Relaxed structures from a DFT study of interstitial Cu at the Σ5 (310)[001] symmetric tilt grain boundary in diamond-cubic Si

They can include metastable forms and reference structures, such as a clean host or a free molecule. Learned potentials proposed many of the starting structures, and made any amorphous part.

A periodic cell (CuSi144), relaxed in r2SCAN:
145
Lattice="5.4442 8.6081 0 -5.4442 8.6081 0 0 0 31.271" pbc="T T T"
Si -0.712 3.425 0.377
Si -0.712 12.033 0.377
Si -2.516 10.481 0.9
Si 2.928 10.481 0.9
Si -1.723 5.467 0.976
Si -1.722 14.075 0.976
Si -0.294 7.242 1.684
Si -0.294 15.85 1.684
Si 1.086 3.02 1.881
Si 1.085 11.627 1.881
Si -1.603 9.029 2.547
Si 3.841 9.029 2.547
Si 2.364 4.769 2.732
Si 2.362 13.378 2.73
Si 1.041 6.514 3.498
Si 1.039 15.122 3.501
Si -0.241 2.074 3.559
Si -0.241 10.682 3.561
Si -2.993 8.208 4.307
Si 2.452 8.208 4.308
Si -1.641 3.837 4.353
Si -1.64 12.444 4.356
Si -0.298 5.591 5.2
Si -0.299 14.199 5.205
Si -4.332 9.878 5.277
Si 1.113 9.878 5.278
Si -1.656 7.307 6.058
Si 3.787 7.309 6.062
Si -2.987 11.617 6.1
Si 2.458 11.62 6.098
Si 1.076 4.737 6.917
Si 1.076 13.345 6.922
Si -0.273 8.999 6.959
Si 5.172 9 6.96
Si -3.006 6.44 7.8
Si 2.433 6.44 7.803
Si -1.621 10.743 7.802
Si 3.825 10.748 7.799
Si -0.271 3.881 8.647
Si -0.276 12.485 8.649
Si -4.362 8.143 8.683
Si 1.074 8.14 8.688
Si -1.657 5.571 9.545
Si -2.986 9.874 9.507
Si 2.451 9.877 9.495
Si -1.658 14.18 9.544
Si 1.115 3.009 10.33
Si 1.103 11.607 10.336
Si -0.3 7.29 10.407
Si -0.288 15.893 10.396
Si 3.827 9.056 11.212
Si 2.456 4.676 11.302
Si -1.642 9.045 11.252
Si 2.436 13.288 11.291
Si -0.239 2.203 12.044
Si 1.043 6.371 12.11
Si -0.252 10.802 12.06
Si 1.042 14.985 12.115
Si 2.4 8.128 12.843
Si -3.086 8.134 12.876
Si -1.635 3.835 13.042
Si -1.604 12.468 13.069
Si -4.37 9.876 13.738
Si 1.103 9.886 13.749
Si -0.328 5.619 13.923
Si -0.287 14.25 13.93
Si 3.74 7.432 14.628
Si -1.747 7.441 14.652
Si -2.557 11.048 14.718
Si 2.934 11.022 14.74
Cu 0.844 7.644 14.786
Si -0.727 9.504 15.285
Si 4.736 9.476 15.258
Si 0.711 5.205 16.016
Si 0.742 13.803 16.017
Si 2.503 6.781 16.527
Si 1.744 3.155 16.616
Si -2.911 6.751 16.554
Si 1.753 11.763 16.62
Si 0.325 1.373 17.333
Si 0.328 9.995 17.349
Si -1.065 5.617 17.53
Si -1.048 14.227 17.516
Si -3.815 8.199 18.202
Si 1.625 8.206 18.212
Si -2.331 3.853 18.375
Si -2.337 12.479 18.361
Si -1.011 2.103 19.145
Si -1.018 10.733 19.146
Si 0.271 6.544 19.211
Si 0.276 15.145 19.21
Si 1.67 4.784 19.999
Si -2.419 9.024 19.953
Si 3.029 9.014 19.964
Si 1.674 13.387 20.006
Si 0.333 3.023 20.846
Si -1.085 7.348 20.924
Si 4.366 7.34 20.926
Si 0.332 11.634 20.852
Si 3.019 5.601 21.747
Si -3.756 9.912 21.708
Si 1.688 9.912 21.71
Si -2.423 5.603 21.75
Si -1.042 3.873 22.564
Si -5.137 8.215 22.606
Si 0.304 8.216 22.605
Si -1.044 12.481 22.568
Si 1.65 6.469 23.449
Si -2.399 10.775 23.45
Si 3.044 10.777 23.449
Si -3.793 6.47 23.452
Si 0.306 4.723 24.295
Si -1.045 9.069 24.335
Si 4.399 9.07 24.333
Si 0.305 13.333 24.296
Si 1.69 3.03 25.192
Si -2.425 7.338 25.153
Si 3.018 7.339 25.151
Si 1.689 11.639 25.192
Si 0.331 1.31 26.05
Si -1.082 5.596 25.976
Si -1.083 14.205 25.977
Si 0.332 9.919 26.05
Si -2.42 3.924 26.947
Si -3.774 8.16 26.897
Si 1.67 8.16 26.897
Si -2.42 12.532 26.946
Si 0.272 6.395 27.694
Si 0.271 15.004 27.694
Si -1.011 2.227 27.754
Si -1.011 10.835 27.754
Si -2.332 9.087 28.521
Si 3.112 9.087 28.521
Si 1.631 4.738 28.706
Si 1.631 13.347 28.706
Si -1.057 7.335 29.374
Si 4.387 7.335 29.375
Si 0.325 2.948 29.57
Si 0.325 11.556 29.57
Si -3.693 9.777 30.276
Si 1.751 9.777 30.276
Si -2.897 6.184 30.354
Si 2.547 6.184 30.354
Si -4.702 7.734 30.88
Si 0.742 7.734 30.879

A periodic cell (CuSi144), relaxed in r2SCAN:
145
Lattice="5.4442 8.6081 0 -5.4442 8.6081 0 0 0 31.271" pbc="T T T"
Si -0.717 3.417 0.379
Si -0.717 12.024 0.378
Si -2.521 10.473 0.902
Si 2.922 10.474 0.902
Si -1.727 5.459 0.981
Si -1.727 14.066 0.98
Si -0.301 7.237 1.687
Si -0.301 15.844 1.686
Si 1.082 3.014 1.883
Si 1.081 11.623 1.883
Si 3.837 9.026 2.548
Si -1.608 9.026 2.551
Si 2.356 4.766 2.735
Si 2.356 13.375 2.736
Si 1.035 6.514 3.502
Si 1.033 15.122 3.503
Si -0.246 2.073 3.561
Si -0.248 10.683 3.564
Si -3.002 8.21 4.31
Si 2.445 8.211 4.309
Si -1.643 3.837 4.357
Si -1.647 12.446 4.361
Si -0.308 5.596 5.205
Si -0.308 14.204 5.207
Si -4.339 9.883 5.282
Si 1.107 9.883 5.281
Si -1.667 7.314 6.063
Si 3.778 7.318 6.064
Si -2.996 11.624 6.105
Si 2.453 11.624 6.101
Si 1.068 4.747 6.923
Si 1.074 13.352 6.918
Si -0.283 9.006 6.959
Si 5.161 9.011 6.965
Si -3.022 6.453 7.807
Si 2.421 6.456 7.803
Si -1.628 10.753 7.804
Si 3.814 10.755 7.808
Si -0.289 3.898 8.647
Si -0.272 12.492 8.642
Si -4.377 8.158 8.691
Si 1.063 8.158 8.689
Si -2.999 9.889 9.507
Si 2.437 9.89 9.509
Si -1.642 14.195 9.522
Si -1.672 5.591 9.551
Si 1.098 3.02 10.324
Si 1.097 11.631 10.343
Si -0.315 7.314 10.407
Si -0.302 15.911 10.408
Si 3.78 9.042 11.242
Si 2.451 4.703 11.282
Si -1.654 9.069 11.258
Si 2.429 13.312 11.302
Si -0.267 2.21 12.042
Si 1.035 6.391 12.104
Si -0.251 10.819 12.063
Si 1.033 15.009 12.121
Si -3.075 8.142 12.895
Si 2.357 8.129 12.889
Si -1.619 3.872 13.059
Si -1.588 12.5 13.087
Cu 1.38 3.711 13.34
Si 1.088 9.883 13.74
Si -4.37 9.882 13.766
Si -0.274 5.629 13.922
Si -0.29 14.29 13.946
Si 3.719 7.447 14.649
Si -1.73 7.436 14.655
Si 2.923 11.042 14.722
Si -2.488 11.014 14.775
Si -0.682 9.448 15.263
Si 4.718 9.494 15.257
Si 0.753 5.164 16.02
Si 0.741 13.785 16.023
Si -2.898 6.727 16.548
Si 2.553 6.726 16.543
Si 1.75 11.741 16.622
Si 1.756 3.121 16.653
Si 0.319 1.348 17.34
Si 0.336 9.958 17.339
Si -1.061 5.57 17.523
Si -1.057 14.182 17.528
Si -3.817 8.167 18.201
Si 1.635 8.165 18.199
Si -2.335 3.821 18.38
Si -2.325 12.431 18.397
Si -1.015 2.074 19.153
Si 0.271 6.509 19.204
Si -1.007 10.677 19.153
Si 0.269 15.119 19.212
Si 1.668 4.75 20.011
Si -2.423 8.985 19.958
Si 3.024 8.983 19.961
Si 1.668 13.355 20.006
Si 0.329 2.991 20.854
Si -1.085 7.31 20.924
Si 4.361 7.312 20.931
Si 0.331 11.597 20.856
Si -3.758 9.88 21.713
Si 1.687 9.878 21.715
Si -2.429 5.571 21.751
Si 3.015 5.573 21.756
Si -1.048 3.842 22.57
Si -5.142 8.187 22.611
Si 0.3 8.186 22.608
Si -1.048 12.45 22.569
Si -3.797 6.442 23.454
Si 1.645 6.442 23.456
Si -2.404 10.746 23.455
Si 3.041 10.745 23.455
Si 0.3 4.696 24.299
Si -1.049 9.041 24.338
Si 4.397 9.041 24.34
Si 0.301 13.305 24.298
Si 1.685 3.004 25.196
Si -2.43 7.312 25.156
Si 3.014 7.313 25.157
Si 1.685 11.612 25.195
Si -1.087 5.572 25.981
Si -1.086 14.18 25.98
Si 0.328 1.285 26.055
Si 0.327 9.893 26.054
Si -2.425 3.9 26.95
Si -3.777 8.136 26.901
Si 1.667 8.137 26.902
Si -2.425 12.508 26.95
Si 0.267 6.374 27.698
Si 0.267 14.982 27.697
Si -1.014 2.205 27.758
Si -1.014 10.813 27.757
Si -2.336 9.067 28.526
Si 3.108 9.067 28.526
Si 1.628 4.718 28.71
Si 1.628 13.326 28.71
Si -1.061 7.316 29.377
Si 4.383 7.316 29.377
Si 0.32 2.93 29.574
Si 0.32 11.538 29.573
Si -3.697 9.761 30.28
Si 1.747 9.762 30.28
Si -2.902 6.167 30.357
Si 2.542 6.167 30.357
Si -4.707 7.719 30.881
Si 0.738 7.719 30.881

A periodic cell (CuSi144), relaxed in r2SCAN:
145
Lattice="5.4442 8.6081 0 -5.4442 8.6081 0 0 0 31.271" pbc="T T T"
Si -0.749 3.432 0.395
Si -0.749 12.04 0.394
Si -2.554 10.489 0.918
Si 2.89 10.489 0.919
Si -1.759 5.474 0.995
Si -1.76 14.082 0.995
Si -0.332 7.252 1.702
Si -0.334 15.86 1.701
Si 1.05 3.031 1.9
Si 1.05 11.639 1.898
Si -1.638 9.042 2.565
Si 3.806 9.043 2.567
Si 2.324 13.391 2.75
Si 2.324 4.783 2.751
Si 1.003 6.532 3.518
Si 1.002 15.138 3.516
Si -0.278 2.091 3.58
Si -0.277 10.698 3.578
Si -3.033 8.225 4.323
Si 2.413 8.226 4.327
Si -1.677 3.857 4.375
Si -1.676 12.462 4.373
Si -0.337 5.615 5.223
Si -0.338 14.221 5.221
Si -4.366 9.899 5.297
Si 1.077 9.9 5.296
Si -1.698 7.334 6.078
Si 3.75 7.332 6.082
Si -3.021 11.64 6.118
Si 2.419 11.643 6.12
Si 1.046 4.763 6.933
Si 1.039 13.374 6.938
Si -0.313 9.026 6.974
Si 5.135 9.024 6.979
Si -3.051 6.47 7.821
Si 2.398 6.467 7.825
Si -1.651 10.776 7.822
Si 3.794 10.776 7.815
Si -0.301 3.909 8.66
Si -4.401 8.179 8.707
Si 1.028 8.164 8.698
Si -0.309 12.524 8.669
Si -1.678 5.607 9.55
Si -3.021 9.908 9.521
Si 2.399 9.903 9.491
Si -1.696 14.213 9.573
Si 1.084 3.042 10.342
Si 1.073 11.638 10.343
Si -0.336 7.324 10.426
Si -0.324 15.924 10.421
Si 2.415 4.71 11.327
Si -1.666 9.094 11.26
Si 3.749 9.094 11.256
Si 2.468 13.269 11.297
Si -0.272 2.249 12.059
Si 0.992 6.396 12.131
Si -0.273 10.845 12.066
Si 1.07 14.959 12.102
Si -3.084 8.161 12.898
Si 2.303 8.15 12.897
Cu -0.211 16.751 13.01
Si -1.624 3.89 13.097
Si -1.626 12.501 13.079
Si 1.046 9.911 13.748
Si -4.362 9.993 13.771
Si -0.32 14.281 13.949
Si -0.33 5.684 13.959
Si -1.755 7.461 14.675
Si 3.634 7.452 14.692
Si 2.89 11.052 14.725
Si -2.475 11.072 14.77
Si -0.717 9.492 15.271
Si 4.691 9.512 15.261
Si 0.699 5.173 16.035
Si 0.71 13.803 16.033
Si 1.725 3.14 16.637
Si -2.928 6.738 16.561
Si 2.499 6.706 16.597
Si 1.724 11.757 16.63
Si 0.307 1.359 17.347
Si 0.307 9.975 17.35
Si -1.093 5.582 17.541
Si -1.086 14.183 17.544
Si -3.841 8.178 18.215
Si 1.601 8.185 18.223
Si -2.367 3.833 18.394
Si -2.367 12.438 18.399
Si -1.039 2.087 19.157
Si 0.235 6.524 19.222
Si -1.04 10.692 19.161
Si 0.239 15.131 19.224
Si 1.635 4.76 20.021
Si -2.451 8.998 19.973
Si 2.998 9 19.975
Si 1.637 13.366 20.02
Si 0.295 3.005 20.867
Si -1.116 7.325 20.943
Si 4.33 7.325 20.943
Si 0.296 11.612 20.868
Si -3.789 9.895 21.725
Si 1.656 9.895 21.726
Si -2.462 5.584 21.765
Si 2.982 5.586 21.765
Si -1.082 3.855 22.584
Si -5.173 8.202 22.625
Si 0.271 8.202 22.623
Si -1.082 12.464 22.583
Si -3.829 6.456 23.468
Si 1.615 6.456 23.468
Si -2.437 10.76 23.469
Si 3.007 10.76 23.47
Si 0.268 4.712 24.312
Si 0.267 13.319 24.312
Si -1.08 9.056 24.352
Si 4.364 9.056 24.353
Si 1.652 3.018 25.209
Si -2.461 7.328 25.17
Si 2.982 7.328 25.171
Si 1.652 11.627 25.21
Si -1.118 5.587 25.994
Si -1.119 14.195 25.994
Si 0.295 1.3 26.069
Si 0.294 9.908 26.069
Si -3.809 8.152 26.915
Si 1.635 8.152 26.916
Si -2.457 3.916 26.963
Si -2.458 12.523 26.963
Si 0.235 6.389 27.712
Si 0.235 14.997 27.711
Si -1.047 2.22 27.772
Si -1.047 10.828 27.772
Si -2.369 9.082 28.541
Si 3.075 9.082 28.54
Si 1.595 4.734 28.724
Si 1.595 13.342 28.724
Si -1.093 7.331 29.392
Si 4.351 7.331 29.391
Si 0.287 2.946 29.588
Si 0.288 11.554 29.588
Si -3.73 9.777 30.296
Si 1.715 9.777 30.296
Si -2.935 6.183 30.372
Si 2.51 6.182 30.371
Si -4.739 7.734 30.896
Si 0.705 7.734 30.896

A periodic cell (CuSi144), relaxed in r2SCAN:
145
Lattice="5.4442 8.6081 0 -5.4442 8.6081 0 0 0 31.271" pbc="T T T"
Si -0.718 3.432 0.38
Si -0.718 12.04 0.379
Si -2.523 10.489 0.904
Si 2.922 10.49 0.904
Si -1.728 5.475 0.982
Si -1.728 14.083 0.981
Si -0.3 7.253 1.688
Si -0.3 15.86 1.689
Si 1.081 3.031 1.884
Si 1.081 11.64 1.883
Si -1.606 9.043 2.552
Si 3.838 9.043 2.552
Si 2.356 4.782 2.737
Si 2.357 13.391 2.738
Si 1.036 6.531 3.504
Si 1.035 15.139 3.506
Si -0.245 2.091 3.565
Si -0.246 10.701 3.564
Si -2.998 8.227 4.313
Si 2.446 8.228 4.312
Si -1.644 3.854 4.362
Si -1.645 12.464 4.362
Si -0.305 5.613 5.208
Si -0.308 14.222 5.21
Si -4.335 9.9 5.284
Si 1.109 9.902 5.281
Si -1.662 7.332 6.067
Si 3.78 7.336 6.069
Si -2.991 11.642 6.109
Si 2.454 11.641 6.107
Si 1.072 4.764 6.924
Si 1.072 13.369 6.924
Si -0.279 9.028 6.961
Si 5.166 9.029 6.967
Si -3.021 6.47 7.806
Si 2.425 6.472 7.808
Si -1.623 10.773 7.812
Si 3.819 10.774 7.813
Si -0.279 3.916 8.652
Si -4.372 8.175 8.695
Si 1.073 8.181 8.689
Si -0.272 12.514 8.655
Si -1.667 5.606 9.546
Si -2.997 9.909 9.513
Si 2.45 9.906 9.519
Si -1.657 14.209 9.54
Si 1.104 3.038 10.333
Si 1.105 11.643 10.347
Si -0.338 7.357 10.389
Si -0.3 15.924 10.41
Si 2.446 4.712 11.291
Si -1.656 9.104 11.269
Si 3.805 9.074 11.254
Si 2.451 13.314 11.3
Si -0.241 2.229 12.055
Si 1.014 6.409 12.069
Si -0.252 10.856 12.073
Si 1.054 15.011 12.107
Si 2.361 8.146 12.882
Si -3.087 8.153 12.888
Si -1.616 3.872 13.059
Si -1.653 12.542 13.118
Si -4.361 9.903 13.74
Si 1.076 9.889 13.74
Si -0.335 5.67 13.923
Si -0.266 14.29 13.933
Cu 2.144 5.702 14.141
Si 3.767 7.469 14.648
Si -1.738 7.463 14.652
Si -2.52 11.032 14.739
Si 2.914 11.049 14.717
Si 4.73 9.536 15.249
Si -0.714 9.487 15.253
Si 0.734 5.144 16.037
Si 0.744 13.784 16.013
Si -2.91 6.738 16.54
Si 2.562 6.724 16.543
Si 1.75 3.108 16.643
Si 1.746 11.743 16.621
Si 0.311 1.351 17.345
Si 0.32 9.968 17.33
Si -1.083 5.588 17.528
Si -1.055 14.172 17.515
Si -3.826 8.171 18.2
Si 1.621 8.179 18.192
Si -2.345 3.827 18.38
Si -2.335 12.432 18.386
Si -1.023 2.084 19.153
Si 0.265 6.52 19.2
Si -1.014 10.685 19.15
Si 0.259 15.122 19.206
Si 1.664 4.757 20.003
Si -2.431 8.993 19.956
Si 3.011 8.995 19.957
Si 1.659 13.362 20.006
Si 0.324 3.002 20.852
Si -1.091 7.32 20.921
Si 4.351 7.322 20.923
Si 0.322 11.605 20.856
Si -2.436 5.58 21.748
Si -3.763 9.891 21.712
Si 1.68 9.889 21.715
Si 3.007 5.583 21.751
Si -1.053 3.853 22.568
Si -5.15 8.197 22.606
Si 0.293 8.196 22.607
Si -1.055 12.461 22.568
Si -3.803 6.453 23.451
Si 1.64 6.453 23.454
Si -2.411 10.757 23.454
Si 3.035 10.757 23.454
Si 0.294 4.708 24.298
Si -1.054 9.053 24.337
Si 4.392 9.053 24.337
Si 0.295 13.316 24.296
Si 1.68 3.016 25.195
Si -2.436 7.325 25.155
Si 3.009 7.325 25.156
Si 1.681 11.625 25.195
Si -1.091 5.585 25.98
Si -1.09 14.193 25.979
Si 0.323 1.298 26.054
Si 0.323 9.906 26.053
Si -2.429 3.914 26.95
Si -3.781 8.15 26.901
Si 1.663 8.15 26.901
Si -2.429 12.521 26.949
Si 0.263 6.387 27.697
Si 0.263 14.995 27.697
Si -1.018 2.219 27.757
Si -1.017 10.827 27.756
Si -2.34 9.081 28.525
Si 3.104 9.081 28.526
Si 1.625 4.733 28.71
Si 1.625 13.341 28.711
Si -1.063 7.331 29.377
Si 4.381 7.33 29.377
Si 0.317 2.944 29.573
Si 0.317 11.552 29.573
Si -3.699 9.776 30.281
Si 1.746 9.776 30.281
Si -2.904 6.182 30.358
Si 2.54 6.182 30.358
Si -4.709 7.734 30.882
Si 0.736 7.734 30.881

A periodic cell (CuSi144), relaxed in r2SCAN:
145
Lattice="5.4442 8.6081 0 -5.4442 8.6081 0 0 0 31.271" pbc="T T T"
Si -0.722 3.435 0.387
Si -0.725 12.041 0.386
Si -2.53 10.49 0.912
Si 2.916 10.493 0.907
Si -1.734 5.476 0.988
Si -1.734 14.083 0.988
Si -0.306 7.254 1.693
Si -0.307 15.861 1.695
Si 1.075 3.033 1.892
Si 1.074 11.638 1.888
Si -1.61 9.043 2.558
Si 3.833 9.046 2.553
Si 2.35 4.783 2.745
Si 2.346 13.389 2.74
Si 1.028 6.532 3.51
Si 1.03 15.138 3.511
Si -0.254 2.093 3.573
Si -0.252 10.701 3.572
Si -3.003 8.225 4.316
Si 2.437 8.233 4.31
Si -1.658 3.855 4.366
Si -1.65 12.464 4.371
Si -0.322 5.615 5.207
Si -0.31 14.22 5.217
Si -4.337 9.898 5.285
Si 1.103 9.903 5.29
Si -1.669 7.337 6.074
Si 3.778 7.341 6.053
Si -2.998 11.642 6.113
Si 2.446 11.643 6.118
Si 1.046 4.749 6.913
Si 1.075 13.381 6.934
Si -0.289 9.035 6.97
Si 5.168 9.022 6.967
Si -3.016 6.474 7.822
Si 2.375 6.485 7.753
Si -1.632 10.776 7.82
Si 3.832 10.77 7.806
Si -0.279 3.909 8.666
Si -4.373 8.178 8.7
Si 1.048 8.169 8.694
Si -0.276 12.518 8.657
Si 2.491 9.844 9.495
Si -2.996 9.907 9.522
Si -1.712 14.26 9.503
Si -1.659 5.604 9.561
Si 1.106 3.037 10.348
Si 1.167 11.585 10.323
Si -0.308 7.321 10.425
Si -0.309 15.94 10.414
Cu -0.394 13.188 11.173
Si 2.429 4.721 11.321
Si -1.649 9.078 11.259
Si 3.807 9.078 11.282
Si 2.468 13.299 11.32
Si -0.24 2.234 12.07
Si 1.028 6.417 12.136
Si -0.239 10.819 12.072
Si 1.035 15.004 12.14
Si -3.074 8.155 12.897
Si 2.356 8.156 12.901
Si -1.593 3.883 13.091
Si -1.644 12.497 13.135
Si -4.376 9.882 13.755
Si 1.088 9.908 13.767
Si -0.295 5.674 13.951
Si -0.308 14.292 13.975
Si -1.726 7.444 14.658
Si 3.704 7.461 14.667
Si 2.927 11.054 14.742
Si -2.536 10.996 14.758
Si -0.711 9.48 15.265
Si 4.721 9.496 15.265
Si 0.733 5.188 16.03
Si 0.736 13.801 16.044
Si 1.739 3.143 16.638
Si -2.904 6.746 16.555
Si 2.532 6.742 16.557
Si 1.744 11.757 16.635
Si 0.311 1.369 17.343
Si 0.319 9.979 17.343
Si -1.065 5.591 17.534
Si -1.07 14.201 17.538
Si -3.823 8.19 18.204
Si 1.621 8.188 18.207
Si -2.342 3.843 18.391
Si -2.343 12.448 18.389
Si -1.024 2.093 19.159
Si 0.26 6.532 19.217
Si -1.021 10.701 19.157
Si 0.261 15.142 19.217
Si 1.659 4.769 20.013
Si -2.432 9.007 19.965
Si 3.011 9.006 19.968
Si 1.659 13.379 20.014
Si 0.319 3.012 20.861
Si -1.095 7.334 20.934
Si 4.35 7.334 20.935
Si 0.32 11.621 20.861
Si -3.767 9.902 21.72
Si 1.676 9.902 21.721
Si -2.438 5.594 21.759
Si 3.006 5.593 21.758
Si -1.057 3.864 22.576
Si -5.152 8.209 22.617
Si 0.291 8.209 22.617
Si -1.057 12.472 22.576
Si -3.807 6.464 23.462
Si 1.638 6.463 23.461
Si -2.412 10.768 23.461
Si 3.032 10.768 23.461
Si 0.292 4.718 24.305
Si -1.057 9.063 24.346
Si 4.387 9.063 24.346
Si 0.292 13.326 24.305
Si 1.677 3.025 25.202
Si -2.439 7.334 25.164
Si 3.006 7.334 25.163
Si 1.677 11.633 25.203
Si -1.095 5.593 25.987
Si -1.095 14.201 25.987
Si 0.319 1.306 26.062
Si 0.319 9.914 26.062
Si -3.786 8.158 26.909
Si 1.659 8.157 26.908
Si -2.433 3.921 26.957
Si -2.433 12.529 26.956
Si 0.26 6.394 27.704
Si 0.259 15.002 27.705
Si -1.022 2.226 27.765
Si -1.023 10.833 27.764
Si -2.344 9.087 28.534
Si 3.101 9.086 28.532
Si 1.62 4.738 28.717
Si 1.619 13.346 28.717
Si -1.068 7.335 29.384
Si 4.376 7.335 29.385
Si 0.314 2.95 29.581
Si 0.312 11.558 29.58
Si -3.705 9.779 30.289
Si 1.739 9.78 30.286
Si -2.909 6.185 30.365
Si 2.535 6.185 30.365
Si -4.714 7.736 30.889
Si 0.731 7.737 30.888

A periodic cell (CuSi144), relaxed in r2SCAN:
145
Lattice="5.4442 8.6081 0 -5.4442 8.6081 0 0 0 31.271" pbc="T T T"
Si -0.869 3.573 0.539
Si -0.87 12.181 0.539
Si -1.879 5.615 1.138
Si -2.674 10.629 1.062
Si 2.77 10.629 1.062
Si -1.88 14.224 1.138
Si -0.452 7.39 1.846
Si -0.452 15.999 1.845
Si 0.929 3.168 2.043
Si 0.929 11.777 2.043
Si -1.76 9.178 2.709
Si 3.684 9.179 2.709
Si 2.204 4.92 2.892
Si 2.206 13.527 2.893
Si -0.399 2.224 3.723
Si 0.882 6.664 3.663
Si -0.399 10.833 3.721
Si 0.884 15.273 3.66
Si -1.798 3.987 4.518
Si -3.15 8.359 4.47
Si 2.293 8.359 4.469
Si -1.799 12.596 4.515
Si -0.458 5.743 5.367
Si -4.49 10.03 5.44
Si 0.954 10.03 5.438
Si -0.457 14.351 5.362
Si -1.816 7.461 6.224
Si 3.629 7.46 6.22
Si -3.146 11.772 6.26
Si 2.298 11.77 6.262
Si 0.917 4.89 7.085
Si -0.431 9.154 7.121
Si 5.011 9.152 7.121
Si 0.917 13.498 7.079
Si -3.171 6.594 7.964
Si 2.278 6.594 7.962
Si -1.779 10.901 7.961
Si 3.664 10.897 7.964
Si -0.436 4.031 8.811
Si 0.923 8.297 8.846
Si -0.431 12.644 8.808
Si -4.53 8.294 8.851
Si -1.819 5.727 9.706
Si -3.154 10.031 9.657
Si 2.298 10.029 9.669
Si -1.817 14.333 9.707
Si 0.942 3.154 10.498
Si 0.954 11.772 10.492
Si -0.449 7.439 10.558
Si -0.46 16.053 10.569
Si -1.779 9.21 11.374
Si 3.641 9.2 11.414
Si 2.275 4.834 11.453
Si 2.295 13.439 11.464
Si -0.413 2.349 12.221
Si -0.401 10.966 12.205
Si 0.88 6.532 12.277
Si 0.882 15.134 12.273
Si -3.206 8.282 13.006
Si 2.196 8.289 13.038
Si -1.765 4.014 13.231
Si -1.797 12.597 13.204
Si -4.503 10.041 13.911
Si 0.912 10.031 13.9
Si -0.448 5.796 14.092
Si -0.491 14.381 14.086
Si -1.865 7.585 14.79
Si 3.535 7.595 14.814
Cu -4.761 7.798 14.947
Si -2.672 11.175 14.902
Si 2.725 11.201 14.88
Si -0.87 9.63 15.42
Si 4.556 9.658 15.447
Si 0.58 5.346 16.179
Si 0.55 13.964 16.178
Si -3.102 6.932 16.688
Si 2.371 6.902 16.716
Si 1.591 3.306 16.782
Si 1.582 11.914 16.778
Si 0.167 1.538 17.511
Si 0.163 10.131 17.495
Si -1.209 5.77 17.677
Si -1.227 14.375 17.692
Si 1.468 8.35 18.364
Si -3.981 8.356 18.373
Si -2.498 4.022 18.523
Si -2.492 12.611 18.537
Si -1.18 2.275 19.308
Si -1.173 10.86 19.307
Si 0.115 6.687 19.372
Si 0.11 15.301 19.373
Si -2.577 9.163 20.125
Si 2.865 9.173 20.114
Si 1.513 4.928 20.168
Si 1.509 13.542 20.161
Si 0.171 3.174 21.013
Si 0.172 11.78 21.008
Si -1.239 7.488 21.088
Si 4.199 7.497 21.086
Si -2.585 5.749 21.908
Si 2.861 5.751 21.912
Si -3.917 10.06 21.872
Si 1.528 10.06 21.87
Si -1.204 4.021 22.73
Si -1.202 12.629 22.727
Si 0.147 8.363 22.768
Si 0.145 16.972 22.767
Si -3.954 6.617 23.611
Si 1.492 6.617 23.614
Si -2.559 10.924 23.611
Si 2.885 10.922 23.612
Si 0.146 4.871 24.458
Si -1.205 9.217 24.495
Si 4.24 9.216 24.497
Si 0.147 13.478 24.457
Si -2.585 7.486 25.313
Si 2.861 7.485 25.315
Si 1.53 3.177 25.354
Si 1.531 11.784 25.354
Si -1.242 5.744 26.139
Si -1.241 14.35 26.138
Si 0.174 1.457 26.212
Si 0.173 10.064 26.212
Si -3.932 8.306 27.058
Si 1.512 8.306 27.059
Si -2.578 12.678 27.108
Si 2.866 12.678 27.108
Si -1.168 2.373 27.916
Si 0.113 6.542 27.856
Si -1.169 10.981 27.916
Si 0.114 15.149 27.855
Si -2.489 9.232 28.683
Si 2.955 9.233 28.683
Si 1.473 4.885 28.868
Si 1.474 13.492 28.868
Si -1.214 7.481 29.537
Si 4.23 7.481 29.536
Si 0.168 3.094 29.732
Si 0.167 11.702 29.732
Si -3.85 9.923 30.438
Si 1.594 9.924 30.438
Si -3.054 6.33 30.516
Si 2.39 6.33 30.515
Si -4.86 7.881 31.04
Si 0.585 7.881 31.041
